Relaxed structures from a DFT study of these cases:
- dicarbonyl(cyclopentadienyl)cobalt adsorbed on a full inhibitor layer of (dimethylamino)trimethylsilane (bound by SiMe3(NMe2) → SiC5H14N* + ½ H2; 1.9 per nm²) on bare Ru(0001)
- the reaction CoCp(CO)2 → C7H4CoO2* + H* (by C-H scission; CoCp(CO)2 = dicarbonyl(cyclopentadienyl)cobalt) at a full inhibitor layer of (dimethylamino)trimethylsilane (bound by SiMe3(NMe2) → SiC5H14N* + ½ H2; 1.9 per nm²) on bare Ru(0001)
- the reaction CoCp(CO)2 → CoCp(CO)2* (between the inhibitors; CoCp(CO)2 = dicarbonyl(cyclopentadienyl)cobalt) at a full inhibitor layer of (dimethylamino)trimethylsilane (bound by SiMe3(NMe2) → SiC5H14N* + ½ H2; 1.9 per nm²) on bare Ru(0001)
- the reaction CoCp(CO)2 → Co(C5H5)(CO)* + CO* (CoCp(CO)2 = dicarbonyl(cyclopentadienyl)cobalt) at a full inhibitor layer of (dimethylamino)trimethylsilane (bound by SiMe3(NMe2) → SiC5H14N* + ½ H2; 1.9 per nm²) on bare Ru(0001)
- the reaction [C5H14NSi]* + CoCp(CO)2 → C5H5* + [C5H14NSi]Co(CO)2* (CoCp(CO)2 = dicarbonyl(cyclopentadienyl)cobalt) at a full inhibitor layer of (dimethylamino)trimethylsilane (bound by SiMe3(NMe2) → SiC5H14N* + ½ H2; 1.9 per nm²) on bare Ru(0001)
- the reaction CoCp(CO)2 → Co(C5H5)(CO)* + CO* (CoCp(CO)2 = dicarbonyl(cyclopentadienyl)cobalt) at a full inhibitor layer of (dimethylamino)trimethylsilane (bound by SiMe3(NMe2) → SiC5H14N* + ½ H2; 1.9 per nm²), less one molecule per cell, on bare Ru(0001)

They can include metastable forms and reference structures, such as a clean host or a free molecule. Learned potentials proposed many of the starting structures, and made any amorphous part.

A slab (C22CoH47N3O2Ru100Si3), relaxed in r2SCAN+rVV10 with the first 50 atoms held:
178
Lattice="13.485 0 0 -6.7425 11.6784 0 0 0 27.5" pbc="T T F"
Ru 0 1.557 6
Ru 2.697 1.557 6
Ru 5.394 1.557 6
Ru 8.091 1.557 6
Ru 10.788 1.557 6
Ru -1.349 3.893 6
Ru 1.348 3.893 6
Ru 4.045 3.893 6
Ru 6.742 3.893 6
Ru 9.439 3.893 6
Ru -2.697 6.229 6
Ru 0 6.229 6
Ru 2.697 6.229 6
Ru 5.394 6.229 6
Ru 8.091 6.229 6
Ru -4.046 8.564 6
Ru -1.349 8.564 6
Ru 1.348 8.564 6
Ru 4.045 8.564 6
Ru 6.742 8.564 6
Ru -5.394 10.9 6
Ru -2.697 10.9 6
Ru 0 10.9 6
Ru 2.697 10.9 6
Ru 5.394 10.9 6
Ru 1.348 0.779 8.126
Ru 4.045 0.779 8.126
Ru 6.742 0.779 8.126
Ru 9.439 0.779 8.126
Ru 12.136 0.779 8.126
Ru 0 3.114 8.126
Ru 2.697 3.114 8.126
Ru 5.394 3.114 8.126
Ru 8.091 3.114 8.126
Ru 10.788 3.114 8.126
Ru -1.349 5.45 8.126
Ru 1.348 5.45 8.126
Ru 4.045 5.45 8.126
Ru 6.742 5.45 8.126
Ru 9.439 5.45 8.126
Ru -2.697 7.786 8.126
Ru 0 7.786 8.126
Ru 2.697 7.786 8.126
Ru 5.394 7.786 8.126
Ru 8.091 7.786 8.126
Ru -4.046 10.121 8.126
Ru -1.349 10.121 8.126
Ru 1.348 10.121 8.126
Ru 4.045 10.121 8.126
Ru 6.742 10.121 8.126
Ru 4.049 3.901 10.25
Ru -2.693 6.209 10.229
Ru -0.001 6.225 10.242
Ru 5.392 6.22 10.244
Ru 8.085 6.221 10.215
Ru -1.361 8.564 10.225
Ru 1.35 8.561 10.227
Ru 4.033 8.577 10.247
Ru 6.749 8.576 10.238
Ru -2.702 10.901 10.22
Ru 0.015 10.891 10.241
Ru 5.381 10.903 10.236
Ru 2.688 1.549 10.266
Ru 0 1.566 10.273
Ru 5.396 1.564 10.254
Ru 8.098 1.563 10.261
Ru 10.781 1.563 10.266
Ru -1.34 3.891 10.256
Ru 1.346 3.888 10.252
Ru 6.747 3.898 10.252
Ru 9.435 3.883 10.272
Ru 2.699 6.227 10.251
Ru -4.045 8.571 10.263
Ru -5.388 10.909 10.251
Ru 2.702 10.888 10.265
Ru 4.056 0.816 12.318
Ru 6.744 0.772 12.26
Ru 9.475 0.785 12.29
Ru 12.123 0.778 12.285
Ru 2.722 3.143 12.291
Ru 5.376 3.147 12.275
Ru 10.789 3.11 12.297
Ru -1.353 5.489 12.267
Ru 1.372 5.478 12.276
Ru 4.055 5.467 12.287
Ru 6.755 5.456 12.338
Ru 9.459 5.452 12.302
Ru 8.063 7.75 12.331
Ru -2.658 7.795 12.303
Ru -0.013 7.792 12.281
Ru 2.682 7.756 12.278
Ru 5.37 7.78 12.278
Ru -1.327 10.085 12.325
Ru 1.35 10.127 12.342
Ru 6.78 10.092 12.301
Ru 1.326 0.833 12.376
Ru 8.065 3.101 12.402
Ru -0.008 3.164 12.398
Ru 4.051 10.098 12.404
Ru -4.027 10.055 12.532
C -5.488 9.756 13.887
C -2.526 10.841 13.873
C 8.05 6.021 13.989
H 9.163 5.693 14.14
O 4.308 0.298 14.419
H 8.042 7.07 14.374
Co -2.452 9.115 14.436
C 1.303 10.635 14.422
C 1.288 0.9 14.514
H 8.361 0 14.585
H 5.586 2.744 14.582
H -2.114 3.749 14.613
H 3.205 3.725 14.576
H -0.568 5.554 14.611
H 4.595 7.816 14.621
H 6.65 1.329 14.722
N -0.038 3.512 14.701
H 1.18 5.242 14.668
N 4.111 9.872 14.717
H 5.613 11.334 14.679
H 0.465 0.273 14.849
H 2.194 0.379 14.831
N 7.659 3.198 14.777
H 1.965 7.267 14.806
H 5.994 8.919 14.788
H 0.272 10.573 14.78
H 9.123 1.696 14.973
H 11.903 2.109 15.038
H 4.882 5.177 14.992
H 10.758 0.26 15.137
C 6.489 2.354 15.071
C 0.206 4.914 15.054
H -2.5 6.333 15.117
C 4.971 8.733 15.092
O 7.851 9.692 15.074
C -1.377 3.169 15.191
Si 7.36 4.914 15.314
H -0.213 7.736 15.296
C 4.713 11.107 15.252
H 9.658 3.305 15.429
Si 1.218 2.442 15.455
C 8.821 2.617 15.474
C 2.831 3.353 15.543
C -2.394 7.327 15.522
Si 2.464 9.656 15.453
C -1.178 8.063 15.638
C 2.188 7.824 15.723
C 5.6 5.257 15.808
H 3.578 2.647 15.918
H -4.491 7.908 16.019
C -3.444 8.147 16.008
H 0.197 5.069 16.145
H 6.287 2.304 16.153
H 2.793 4.211 16.218
H 5.581 6.288 16.175
H 3.065 7.366 16.185
H 4.978 8.583 16.183
C -1.485 9.324 16.234
H -1.496 3.418 16.256
H 4.985 11 16.31
H 1.361 7.695 16.424
C -2.888 9.379 16.444
H -0.787 10.12 16.442
H 8.593 2.399 16.525
H 5.282 4.613 16.632
H 9.403 5.151 16.805
H -3.45 10.223 16.814
C 8.318 5.169 16.915
C 0.693 2.143 17.238
C 2.532 10.357 17.203
H 2.7 11.435 17.229
H -0.204 1.524 17.314
H 8.05 6.148 17.323
H 1.5 1.604 17.742
H 8.042 4.425 17.668
H 1.569 10.162 17.685
H 0.52 3.065 17.8
H 3.299 9.88 17.82

A slab (C22CoH47N3O2Ru100Si3), relaxed in r2SCAN+rVV10 with the first 50 atoms held:
178
Lattice="13.485 0 0 -6.7425 11.6784 0 0 0 27.5" pbc="T T F"
Ru 0 1.557 6
Ru 2.697 1.557 6
Ru 5.394 1.557 6
Ru 8.091 1.557 6
Ru 10.788 1.557 6
Ru -1.349 3.893 6
Ru 1.348 3.893 6
Ru 4.045 3.893 6
Ru 6.742 3.893 6
Ru 9.439 3.893 6
Ru -2.697 6.229 6
Ru 0 6.229 6
Ru 2.697 6.229 6
Ru 5.394 6.229 6
Ru 8.091 6.229 6
Ru -4.046 8.564 6
Ru -1.349 8.564 6
Ru 1.348 8.564 6
Ru 4.045 8.564 6
Ru 6.742 8.564 6
Ru -5.394 10.9 6
Ru -2.697 10.9 6
Ru 0 10.9 6
Ru 2.697 10.9 6
Ru 5.394 10.9 6
Ru 1.348 0.779 8.126
Ru 4.045 0.779 8.126
Ru 6.742 0.779 8.126
Ru 9.439 0.779 8.126
Ru 12.136 0.779 8.126
Ru 0 3.114 8.126
Ru 2.697 3.114 8.126
Ru 5.394 3.114 8.126
Ru 8.091 3.114 8.126
Ru 10.788 3.114 8.126
Ru -1.349 5.45 8.126
Ru 1.348 5.45 8.126
Ru 4.045 5.45 8.126
Ru 6.742 5.45 8.126
Ru 9.439 5.45 8.126
Ru -2.697 7.786 8.126
Ru 0 7.786 8.126
Ru 2.697 7.786 8.126
Ru 5.394 7.786 8.126
Ru 8.091 7.786 8.126
Ru -4.046 10.121 8.126
Ru -1.349 10.121 8.126
Ru 1.348 10.121 8.126
Ru 4.045 10.121 8.126
Ru 6.742 10.121 8.126
Ru 2.707 1.554 10.24
Ru 8.089 1.555 10.245
Ru 10.807 1.562 10.222
Ru 9.433 3.903 10.249
Ru -0.003 6.228 10.233
Ru 2.701 6.222 10.249
Ru -1.354 8.575 10.248
Ru 1.341 8.56 10.225
Ru 4.043 8.564 10.234
Ru 6.727 8.556 10.227
Ru -2.674 10.894 10.241
Ru 2.713 10.885 10.223
Ru 5.377 10.895 10.242
Ru 0.02 1.575 10.26
Ru 5.412 1.551 10.281
Ru -1.333 3.899 10.255
Ru 1.347 3.883 10.253
Ru 4.051 3.894 10.264
Ru 6.741 3.887 10.283
Ru -2.701 6.228 10.252
Ru 5.397 6.221 10.251
Ru 8.085 6.226 10.253
Ru -4.048 8.555 10.251
Ru -5.395 10.913 10.254
Ru -0.003 10.896 10.262
Ru 1.291 0.785 12.335
Ru 4.038 0.776 12.309
Ru 9.46 0.828 12.313
Ru 12.164 0.782 12.296
Ru 2.717 3.118 12.293
Ru 5.352 3.113 12.305
Ru 10.807 3.144 12.253
Ru 8.109 3.168 12.333
Ru 4.023 5.426 12.291
Ru -1.351 5.489 12.27
Ru 1.361 5.476 12.275
Ru 9.466 5.464 12.28
Ru 2.633 7.735 12.274
Ru -2.693 7.751 12.291
Ru 0.004 7.781 12.271
Ru 8.064 7.801 12.299
Ru -4.038 10.128 12.288
Ru 1.315 10.112 12.292
Ru 6.73 10.104 12.269
Ru -0.002 3.18 12.403
Ru 6.735 5.437 12.396
Ru 5.438 7.775 12.351
Ru -1.415 10.098 12.41
Ru 3.986 10.148 12.444
Ru 6.707 0.751 12.527
H 4.054 8.479 13.242
C 8.829 1.742 13.959
C 6.567 8.258 14.11
H -3.851 10.389 14.102
C -2.684 10.521 14.143
C 0.214 0.515 14.175
H 12.561 0.63 14.224
H 7.693 8.092 14.223
Co 8.353 0.037 14.397
H 1.638 8.735 14.403
C 3.212 10.371 14.382
H -2.615 11.596 14.436
C 6.525 0.782 14.479
O 8.82 2.832 14.526
H 6.395 9.271 14.514
H 8.876 4.966 14.612
H -2.934 7.352 14.602
H -6.369 11.215 14.649
H 2.991 2.809 14.726
N -0.12 3.359 14.716
H -2.031 4.262 14.71
N 6.804 5.478 14.738
H 3.627 6.083 14.659
H 11.427 2.494 14.802
C 2.009 9.677 14.804
H 5.167 4.141 14.896
H 1.542 4.671 14.889
H -0.043 5.46 14.876
C -1.533 3.387 15.147
H 6.764 3.388 15.055
C 0.511 4.589 15.24
C 8.204 5.573 15.225
H 8.554 6.602 15.191
H -1.293 7.55 15.201
Si 0.72 1.879 15.33
C 6.173 4.262 15.304
Si 5.927 6.955 15.288
H 10.889 0.485 15.367
O 5.895 1.09 15.432
C 3.365 11.42 15.378
C 4.104 6.618 15.489
C -2.342 7.718 15.459
C 2.528 2.265 15.561
H 3.575 7.571 15.59
H 3.1 1.341 15.666
Si -2.671 9.523 15.776
H -5.19 9.374 15.86
C 1.427 10.343 15.932
H -1.619 3.45 16.24
H 0.499 4.602 16.34
H 8.276 5.212 16.258
H -2.605 7.087 16.315
C 2.298 11.392 16.32
H 6.109 4.326 16.4
H 3.949 6.044 16.409
H 0.468 10.111 16.372
H 2.677 2.854 16.472
C -4.395 9.786 16.484
H -4.591 10.857 16.59
C 6.467 7.344 17.049
N -1.572 10.009 17.031
H 4.398 0.287 17.119
H 8.897 0.396 17.145
H 12.518 1.162 17.061
C 0.068 1.51 17.058
H 7.534 7.534 17.158
H -0.649 8.14 17.362
H 5.938 8.242 17.385
H 0.675 0.719 17.507
H -4.481 9.342 17.48
H 0.136 2.379 17.719
H 6.192 6.534 17.731
C -1.85 11.237 17.758
C -0.993 9.012 17.918
H 5.825 0.021 18.101
H -0.124 9.436 18.436
H -2.485 11.053 18.639
H -1.699 8.673 18.693

A slab (C15H42N3Ru100Si3), relaxed in r2SCAN+rVV10 with the first 50 atoms held:
163
Lattice="13.485 0 0 -6.7425 11.6784 0 0 0 25" pbc="T T F"
Ru 0 1.557 6
Ru 2.697 1.557 6
Ru 5.394 1.557 6
Ru 8.091 1.557 6
Ru 10.788 1.557 6
Ru -1.349 3.893 6
Ru 1.348 3.893 6
Ru 4.045 3.893 6
Ru 6.742 3.893 6
Ru 9.439 3.893 6
Ru -2.697 6.229 6
Ru 0 6.229 6
Ru 2.697 6.229 6
Ru 5.394 6.229 6
Ru 8.091 6.229 6
Ru -4.046 8.564 6
Ru -1.349 8.564 6
Ru 1.348 8.564 6
Ru 4.045 8.564 6
Ru 6.742 8.564 6
Ru -5.394 10.9 6
Ru -2.697 10.9 6
Ru 0 10.9 6
Ru 2.697 10.9 6
Ru 5.394 10.9 6
Ru 1.348 0.779 8.126
Ru 4.045 0.779 8.126
Ru 6.742 0.779 8.126
Ru 9.439 0.779 8.126
Ru 12.136 0.779 8.126
Ru 0 3.114 8.126
Ru 2.697 3.114 8.126
Ru 5.394 3.114 8.126
Ru 8.091 3.114 8.126
Ru 10.788 3.114 8.126
Ru -1.349 5.45 8.126
Ru 1.348 5.45 8.126
Ru 4.045 5.45 8.126
Ru 6.742 5.45 8.126
Ru 9.439 5.45 8.126
Ru -2.697 7.786 8.126
Ru 0 7.786 8.126
Ru 2.697 7.786 8.126
Ru 5.394 7.786 8.126
Ru 8.091 7.786 8.126
Ru -4.046 10.121 8.126
Ru -1.349 10.121 8.126
Ru 1.348 10.121 8.126
Ru 4.045 10.121 8.126
Ru 6.742 10.121 8.126
Ru 2.702 1.555 10.236
Ru 8.084 1.55 10.249
Ru 4.044 3.896 10.244
Ru 9.433 3.909 10.239
Ru -2.703 6.227 10.236
Ru -0.003 6.225 10.246
Ru -1.345 8.566 10.238
Ru 1.347 8.564 10.25
Ru -2.685 10.888 10.224
Ru -0.001 10.897 10.247
Ru 2.701 10.903 10.25
Ru 5.389 10.896 10.249
Ru 0.009 1.568 10.254
Ru 5.395 1.557 10.265
Ru 10.777 1.56 10.253
Ru -1.342 3.89 10.262
Ru 1.345 3.884 10.259
Ru 6.737 3.902 10.261
Ru 2.689 6.232 10.255
Ru 5.387 6.231 10.254
Ru 8.082 6.227 10.268
Ru -4.053 8.561 10.254
Ru 4.041 8.57 10.255
Ru 6.74 8.56 10.26
Ru -5.386 10.907 10.26
Ru 1.291 0.776 12.33
Ru 4.052 0.756 12.319
Ru 6.755 0.799 12.3
Ru 9.445 0.763 12.29
Ru 12.134 0.759 12.313
Ru 2.723 3.114 12.282
Ru 5.36 3.097 12.287
Ru 8.108 3.108 12.317
Ru 10.77 3.11 12.281
Ru -1.347 5.476 12.28
Ru 1.342 5.467 12.295
Ru 3.995 5.453 12.282
Ru -2.705 7.731 12.279
Ru -0.005 7.78 12.294
Ru 2.692 7.787 12.297
Ru 5.362 7.807 12.299
Ru 8.098 7.801 12.3
Ru -4.017 10.099 12.331
Ru -1.356 10.11 12.344
Ru 1.36 10.117 12.314
Ru 4.023 10.113 12.299
Ru 6.755 10.104 12.311
Ru 0.02 3.151 12.411
Ru 9.422 5.424 12.371
Ru 6.675 5.479 12.386
C -2.519 10.693 14.047
C 0.1 0.3 14.073
C 9.017 4.242 14.142
H 12.451 0.514 14.196
H 8.266 3.361 14.209
H 4.141 0.116 14.294
H -3.571 10.273 14.253
H 1.409 10.568 14.407
H 6.932 10.954 14.501
H 9.906 3.806 14.61
H 6.694 1.01 14.667
N 0.101 3.193 14.745
H 4.637 4.422 14.727
N 6.457 5.493 14.718
H 6.081 3.401 14.831
H -1.599 4.422 14.844
H 4.76 6.744 14.839
H 8.83 7.751 14.837
H 3.122 2.104 14.916
H 1.989 4.163 14.873
H 0.586 5.243 14.855
H 6.309 7.607 14.864
H -0.217 8.023 14.853
H 11.548 2.678 14.967
H -1.906 7.604 15.025
C 0.968 4.286 15.234
C 5.639 4.346 15.166
C 5.788 6.714 15.217
Si 0.693 1.57 15.309
C -1.249 3.473 15.267
Si 8.151 5.367 15.338
C -1.105 8.197 15.473
C 1.177 10.418 15.503
Si -1.571 10.003 15.553
C 6.549 0.676 15.725
C 2.505 1.691 15.719
C 8.826 7.065 15.692
H 1.283 9.357 15.717
H 2.866 0.682 15.929
N -0.118 10.921 15.854
H -3.624 6.956 16.027
H 1.967 10.973 16.023
H 5.578 1.057 16.052
H 7.335 1.163 16.315
H 0.968 4.327 16.334
H 5.542 4.327 16.26
H 5.753 6.726 16.317
H -1.246 3.553 16.362
H 8.264 7.522 16.512
H -0.906 7.81 16.479
H 2.64 2.287 16.627
H 12.277 1.019 16.865
H -3.702 9.883 16.853
C -0.132 1.182 16.955
H 7.779 3.491 16.977
C 8.112 4.529 17.024
C -2.683 10.224 17.054
H 0.308 0.258 17.344
H 9.128 4.529 17.431
H -2.735 11.265 17.381
H 0.036 1.959 17.705
H 7.48 5.057 17.744
H -2.291 9.641 17.891

A slab (C22CoH47N3O2Ru100Si3), relaxed in r2SCAN+rVV10 with the first 50 atoms held:
178
Lattice="13.485 0 0 -6.7425 11.6784 0 0 0 27.5" pbc="T T F"
Ru 0 1.557 6
Ru 2.697 1.557 6
Ru 5.394 1.557 6
Ru 8.091 1.557 6
Ru 10.788 1.557 6
Ru -1.349 3.893 6
Ru 1.348 3.893 6
Ru 4.045 3.893 6
Ru 6.742 3.893 6
Ru 9.439 3.893 6
Ru -2.697 6.229 6
Ru 0 6.229 6
Ru 2.697 6.229 6
Ru 5.394 6.229 6
Ru 8.091 6.229 6
Ru -4.046 8.564 6
Ru -1.349 8.564 6
Ru 1.348 8.564 6
Ru 4.045 8.564 6
Ru 6.742 8.564 6
Ru -5.394 10.9 6
Ru -2.697 10.9 6
Ru 0 10.9 6
Ru 2.697 10.9 6
Ru 5.394 10.9 6
Ru 1.348 0.779 8.126
Ru 4.045 0.779 8.126
Ru 6.742 0.779 8.126
Ru 9.439 0.779 8.126
Ru 12.136 0.779 8.126
Ru 0 3.114 8.126
Ru 2.697 3.114 8.126
Ru 5.394 3.114 8.126
Ru 8.091 3.114 8.126
Ru 10.788 3.114 8.126
Ru -1.349 5.45 8.126
Ru 1.348 5.45 8.126
Ru 4.045 5.45 8.126
Ru 6.742 5.45 8.126
Ru 9.439 5.45 8.126
Ru -2.697 7.786 8.126
Ru 0 7.786 8.126
Ru 2.697 7.786 8.126
Ru 5.394 7.786 8.126
Ru 8.091 7.786 8.126
Ru -4.046 10.121 8.126
Ru -1.349 10.121 8.126
Ru 1.348 10.121 8.126
Ru 4.045 10.121 8.126
Ru 6.742 10.121 8.126
Ru 2.704 1.556 10.234
Ru 4.045 3.897 10.244
Ru -2.706 6.225 10.247
Ru -0.007 6.224 10.246
Ru -1.351 8.568 10.239
Ru 1.352 8.57 10.228
Ru 4.049 8.559 10.243
Ru -2.687 10.889 10.22
Ru 0.003 10.893 10.239
Ru 2.698 10.897 10.245
Ru 0.011 1.571 10.267
Ru 5.393 1.555 10.258
Ru 8.091 1.558 10.256
Ru 10.787 1.558 10.278
Ru -1.343 3.892 10.252
Ru 1.352 3.884 10.254
Ru 6.749 3.901 10.259
Ru 9.434 3.905 10.257
Ru 2.692 6.229 10.254
Ru 5.395 6.223 10.261
Ru 8.082 6.223 10.274
Ru -4.053 8.554 10.254
Ru 6.739 8.559 10.258
Ru -5.389 10.91 10.256
Ru 5.388 10.901 10.257
Ru 1.298 0.784 12.332
Ru 4.06 0.755 12.308
Ru 6.741 0.794 12.286
Ru 12.177 0.798 12.31
Ru 2.725 3.114 12.288
Ru 5.383 3.093 12.283
Ru 8.097 3.078 12.288
Ru 10.774 3.122 12.288
Ru -1.347 5.485 12.272
Ru 1.347 5.486 12.287
Ru 4.011 5.454 12.285
Ru -2.685 7.757 12.284
Ru 0 7.779 12.281
Ru 2.683 7.756 12.278
Ru 5.381 7.787 12.287
Ru 8.077 7.801 12.306
Ru -4.042 10.108 12.31
Ru 1.28 10.099 12.286
Ru 4.057 10.109 12.327
Ru 6.761 10.096 12.29
Ru 9.452 0.78 12.364
Ru 0.027 3.175 12.398
Ru 6.696 5.438 12.398
Ru 9.428 5.451 12.378
Ru -1.373 10.12 12.372
C -2.633 10.738 14.032
H 3.008 9.561 14.113
H 8.818 0.377 14.249
C 0.254 0.487 14.198
H -3.739 10.384 14.164
H 4.047 0.171 14.262
H 12.616 0.646 14.3
H 0.735 9.998 14.345
C 9.394 5.233 14.522
C 3.621 10.408 14.497
C 9.814 0.065 14.64
H 3.205 2.566 14.609
H 5.426 3.427 14.554
H 7.81 8.354 14.647
H -6.349 11.167 14.645
N 0.086 3.36 14.686
H -1.731 4.393 14.711
N 6.446 5.285 14.701
H 4.347 5.552 14.738
H 11.581 2.631 14.837
H 9.466 4.167 14.782
H 1.826 4.579 14.798
H 0.286 5.457 14.798
H 5.281 7.053 14.834
H 6.482 0.639 14.893
H 7.172 3.294 14.885
H -3.186 5.702 14.922
H -2.911 7.791 15.027
C 6.274 3.877 15.105
H -1.17 7.726 15.05
C -1.306 3.491 15.153
C 0.8 4.562 15.17
C 5.252 6.013 15.166
Si 0.864 1.85 15.318
Si 7.972 5.928 15.448
C 2.693 2.184 15.502
C 0.691 9.85 15.515
C 7.849 7.787 15.59
C -2.031 8.123 15.592
H 0.59 8.769 15.633
C 4.461 10.184 15.62
Si -2.078 9.976 15.656
C 10.331 0.604 15.826
H 3.193 1.255 15.778
H 5.001 9.268 15.82
H 1.652 10.235 15.884
C 6.479 0.354 15.962
N -0.432 10.573 16.087
H 10.092 1.579 16.233
H -1.359 3.582 16.246
H 6.04 3.8 16.177
H 6.962 8.062 16.167
H 8.715 8.14 16.154
H 2.844 2.894 16.322
H 0.809 4.602 16.269
H 5.161 5.98 16.263
H 7.425 0.665 16.408
C 4.426 11.315 16.429
H 5.656 0.862 16.465
H -2.073 7.678 16.591
H -4.248 10.558 16.679
C -3.214 10.53 17.036
C 0.32 1.646 17.104
H -0.758 1.589 17.23
C 8.009 5.332 17.234
H 8.166 4.254 17.316
H 4.936 11.422 17.375
H -2.974 11.522 17.426
H 0.748 0.724 17.511
H 0.697 2.471 17.716
H 8.85 5.817 17.739
Co 0.368 9.81 17.706
H 7.109 5.589 17.8
H -3.17 9.835 17.877
C 1.585 8.912 18.538
O 2.352 8.304 19.148
C -0.608 10.122 19.073
O -1.212 10.281 20.043

A slab (C22CoH47N3O2Ru100Si3), relaxed in r2SCAN+rVV10 with the first 50 atoms held:
178
Lattice="13.485 0 0 -6.7425 11.6784 0 0 0 27.5" pbc="T T F"
Ru 0 1.557 6
Ru 2.697 1.557 6
Ru 5.394 1.557 6
Ru 8.091 1.557 6
Ru 10.788 1.557 6
Ru -1.349 3.893 6
Ru 1.348 3.893 6
Ru 4.045 3.893 6
Ru 6.742 3.893 6
Ru 9.439 3.893 6
Ru -2.697 6.229 6
Ru 0 6.229 6
Ru 2.697 6.229 6
Ru 5.394 6.229 6
Ru 8.091 6.229 6
Ru -4.046 8.564 6
Ru -1.349 8.564 6
Ru 1.348 8.564 6
Ru 4.045 8.564 6
Ru 6.742 8.564 6
Ru -5.394 10.9 6
Ru -2.697 10.9 6
Ru 0 10.9 6
Ru 2.697 10.9 6
Ru 5.394 10.9 6
Ru 1.348 0.779 8.126
Ru 4.045 0.779 8.126
Ru 6.742 0.779 8.126
Ru 9.439 0.779 8.126
Ru 12.136 0.779 8.126
Ru 0 3.114 8.126
Ru 2.697 3.114 8.126
Ru 5.394 3.114 8.126
Ru 8.091 3.114 8.126
Ru 10.788 3.114 8.126
Ru -1.349 5.45 8.126
Ru 1.348 5.45 8.126
Ru 4.045 5.45 8.126
Ru 6.742 5.45 8.126
Ru 9.439 5.45 8.126
Ru -2.697 7.786 8.126
Ru 0 7.786 8.126
Ru 2.697 7.786 8.126
Ru 5.394 7.786 8.126
Ru 8.091 7.786 8.126
Ru -4.046 10.121 8.126
Ru -1.349 10.121 8.126
Ru 1.348 10.121 8.126
Ru 4.045 10.121 8.126
Ru 6.742 10.121 8.126
Ru 8.082 1.546 10.237
Ru 2.703 1.558 10.233
Ru 4.045 3.899 10.245
Ru 9.433 3.906 10.22
Ru -2.706 6.229 10.248
Ru -1.351 8.566 10.236
Ru 1.351 8.561 10.235
Ru 4.049 8.562 10.245
Ru -2.684 10.888 10.227
Ru -0.015 10.899 10.239
Ru 2.706 10.899 10.227
Ru 0.015 1.572 10.266
Ru 5.392 1.563 10.264
Ru 10.784 1.556 10.261
Ru -1.343 3.892 10.268
Ru 1.347 3.888 10.263
Ru 6.731 3.906 10.257
Ru -0.007 6.226 10.251
Ru 2.696 6.23 10.268
Ru 5.392 6.227 10.259
Ru 8.086 6.229 10.264
Ru -4.049 8.56 10.251
Ru 6.738 8.564 10.254
Ru -5.385 10.911 10.266
Ru 5.388 10.894 10.253
Ru 1.3 0.79 12.337
Ru 4.057 0.766 12.316
Ru 6.722 0.805 12.291
Ru 9.468 0.756 12.329
Ru 12.178 0.797 12.291
Ru 2.724 3.119 12.287
Ru 5.371 3.093 12.287
Ru 8.076 3.104 12.284
Ru 10.754 3.136 12.285
Ru 4.013 5.449 12.294
Ru -1.351 5.486 12.286
Ru 1.345 5.482 12.292
Ru -2.701 7.738 12.291
Ru -0.027 7.775 12.285
Ru 2.708 7.752 12.293
Ru 5.396 7.787 12.295
Ru 8.1 7.804 12.292
Ru -4.032 10.103 12.321
Ru 1.321 10.095 12.28
Ru 6.763 10.088 12.295
Ru 0.015 3.178 12.41
Ru 9.423 5.421 12.362
Ru 6.704 5.481 12.385
Ru -1.381 10.119 12.366
Ru 4.054 10.109 12.397
C 9.079 4.044 14.038
C -2.53 10.783 14.043
C 0.198 0.499 14.15
H 8.266 3.199 14.13
H -3.609 10.345 14.138
H 4.036 0.224 14.222
H 12.569 0.759 14.216
C 1.581 11.462 14.318
C 9.685 0.261 14.441
C 1.565 10.017 14.389
H 9.956 3.538 14.47
C 2.951 9.587 14.474
C 3.797 10.734 14.523
H 7.453 0.386 14.563
H 6.997 11.164 14.59
N 0.076 3.365 14.749
N 6.628 5.511 14.726
H 3.146 2.402 14.785
H 5.92 3.51 14.821
H -1.714 4.463 14.849
H 1.882 4.491 14.784
H 4.657 4.751 14.779
H 0.388 5.45 14.815
H 5.177 7.036 14.826
H 3.243 8.6 14.817
H 0.744 9.453 14.806
H 6.849 7.615 14.937
H 9.917 1.165 14.996
H -4.273 7.446 14.989
H 4.766 10.725 15.003
H 11.585 2.706 15.074
H -1.656 7.974 15.079
C 0.869 4.535 15.187
C 5.646 4.506 15.187
C 6.17 6.819 15.243
C -1.273 3.569 15.303
Si 8.301 5.136 15.327
Si 0.772 1.805 15.365
H 5.035 1.445 15.606
C 2.575 2.099 15.671
C 9.232 6.675 15.763
H -3.208 6.388 15.898
Si -2.163 10.251 15.871
H -4.612 10.852 15.936
H 6.757 1.335 15.965
C -1.429 8.541 15.99
H 3.015 1.185 16.076
H -0.344 8.548 16.103
H 5.577 4.481 16.282
H 0.916 4.594 16.284
H 6.088 6.806 16.34
C 5.753 1.155 16.367
H -1.239 3.703 16.392
H 2.693 2.854 16.453
H -4.276 9.207 16.483
C -3.941 10.244 16.547
H 8.875 7.083 16.712
H 7.732 3.18 16.811
N -1.147 11.425 16.751
C 8.171 4.171 16.931
H -1.844 8.019 16.854
H 0.956 11.097 16.853
H 12.455 1.19 17.011
C 0.038 1.416 17.045
H 5.619 1.801 17.239
H 9.183 4.037 17.326
H 0.549 0.535 17.446
C 0.061 10.991 17.478
H -4.214 10.532 17.628
H 7.601 4.703 17.698
H 0.201 2.218 17.77
H -0.036 9.959 17.805
Co -2.698 11.12 18.17
H 0.183 11.613 18.369
C 3.397 0.918 18.834
C -2.506 9.763 19.238
O 2.917 1.852 19.328
O -2.409 8.889 19.993
